Relaxed structures from a DFT study of CH3C(O)CHC(CH2)O adsorbed on Rh(111) precovered with 15.9 Si per nm²

They can include metastable forms and reference structures, such as a clean host or a free molecule. Learned potentials proposed many of the starting structures, and made any amorphous part.

A slab (C5H6O2Rh100Si25), relaxed in rev-vdW-DF2 with the first 50 atoms held:
138
Lattice="13.4753 0 0 -6.7377 11.67 0 0 0 25" pbc="T T F"
Rh 0 1.556 6
Rh 2.695 1.556 6
Rh 5.39 1.556 6
Rh 8.085 1.556 6
Rh 10.78 1.556 6
Rh -1.347 3.89 6
Rh 1.348 3.89 6
Rh 4.043 3.89 6
Rh 6.738 3.89 6
Rh 9.433 3.89 6
Rh -2.695 6.224 6
Rh 0 6.224 6
Rh 2.695 6.224 6
Rh 5.39 6.224 6
Rh 8.085 6.224 6
Rh -4.043 8.558 6
Rh -1.347 8.558 6
Rh 1.348 8.558 6
Rh 4.043 8.558 6
Rh 6.738 8.558 6
Rh -5.39 10.892 6
Rh -2.695 10.892 6
Rh 0 10.892 6
Rh 2.695 10.892 6
Rh 5.39 10.892 6
Rh 1.348 0.778 8.2
Rh 4.043 0.778 8.2
Rh 6.738 0.778 8.2
Rh 9.433 0.778 8.2
Rh 12.128 0.778 8.2
Rh 0 3.112 8.2
Rh 2.695 3.112 8.2
Rh 5.39 3.112 8.2
Rh 8.085 3.112 8.2
Rh 10.78 3.112 8.2
Rh -1.347 5.446 8.2
Rh 1.348 5.446 8.2
Rh 4.043 5.446 8.2
Rh 6.738 5.446 8.2
Rh 9.433 5.446 8.2
Rh -2.695 7.78 8.2
Rh 0 7.78 8.2
Rh 2.695 7.78 8.2
Rh 5.39 7.78 8.2
Rh 8.085 7.78 8.2
Rh -4.043 10.114 8.2
Rh -1.347 10.114 8.2
Rh 1.348 10.114 8.2
Rh 4.043 10.114 8.2
Rh 6.738 10.114 8.2
Rh 12.119 2.336 10.346
Rh 2.693 0.005 10.362
Rh 5.381 0.005 10.368
Rh 10.775 -0.001 10.355
Rh 13.468 0.003 10.356
Rh 1.344 2.34 10.37
Rh 4.037 2.337 10.365
Rh 6.734 2.342 10.354
Rh 9.427 2.349 10.374
Rh -0.006 4.673 10.353
Rh 2.69 4.67 10.367
Rh 5.392 4.673 10.36
Rh 8.087 4.684 10.4
Rh 10.763 4.678 10.383
Rh -1.364 6.998 10.379
Rh 1.346 7.004 10.358
Rh 4.041 7.004 10.363
Rh 6.741 6.999 10.391
Rh 9.416 6.994 10.398
Rh -2.702 9.335 10.358
Rh -0.005 9.34 10.357
Rh 2.683 9.341 10.355
Rh 5.388 9.333 10.364
Rh 8.077 9.332 10.358
Rh 1.341 11.668 10.356
Rh 8.072 1.543 12.593
Rh 10.783 1.536 12.605
Rh 0.001 1.558 12.643
Rh 2.692 1.563 12.646
Rh 5.388 1.559 12.648
Rh -1.317 3.868 12.579
Rh 4.039 3.885 12.641
Rh 6.739 3.878 12.622
Rh 0.006 6.224 12.61
Rh -4.047 8.594 12.605
Rh -1.346 8.566 12.607
Rh 1.336 8.557 12.64
Rh 4.017 8.565 12.599
Rh -5.398 10.916 12.607
Rh -0.013 10.893 12.649
Rh 2.685 10.892 12.647
Rh 5.378 10.895 12.634
Rh 1.349 3.894 12.671
Rh 2.687 6.223 12.655
Rh 5.367 6.212 12.651
Rh 6.721 8.579 12.68
Rh -2.699 10.901 12.668
Rh 9.459 3.879 12.771
Rh -2.696 6.226 12.781
Rh 8.067 6.241 12.898
Si 9.393 2.187 14.521
Si -2.44 4.6 14.499
Si 6.537 7.069 14.501
Si -3.942 7.243 14.535
Si -5.394 9.512 14.54
Si 2.695 0.039 14.591
Si 5.376 0.028 14.6
Si 13.452 0.01 14.58
Si 12.147 2.228 14.566
Si 1.344 2.348 14.606
Si 4.043 2.32 14.594
Si 6.759 2.284 14.575
Si 8.047 4.522 14.565
Si 5.345 4.576 14.572
Si 0.069 4.717 14.605
Si 2.719 4.663 14.605
Si 1.345 6.998 14.582
Si -1.251 7.06 14.561
Si 3.953 7.055 14.572
Si 0.01 9.348 14.574
Si 2.66 9.341 14.574
Si -2.6 9.375 14.584
Si 5.296 9.387 14.562
Si 1.324 11.635 14.576
Si 4.037 11.66 14.59
O 10.374 4.614 16.038
C 9.019 5.069 16.236
O 6.745 6.996 16.165
C 9.12 6.609 16.33
C 7.901 7.262 16.87
H -3.493 6.847 16.974
H 8.525 3.32 17.397
C 8.475 4.414 17.492
H 7.428 4.706 17.659
C 7.844 8.025 17.97
H 6.903 8.474 18.286
H 9.073 4.722 18.364
H -4.733 8.21 18.555
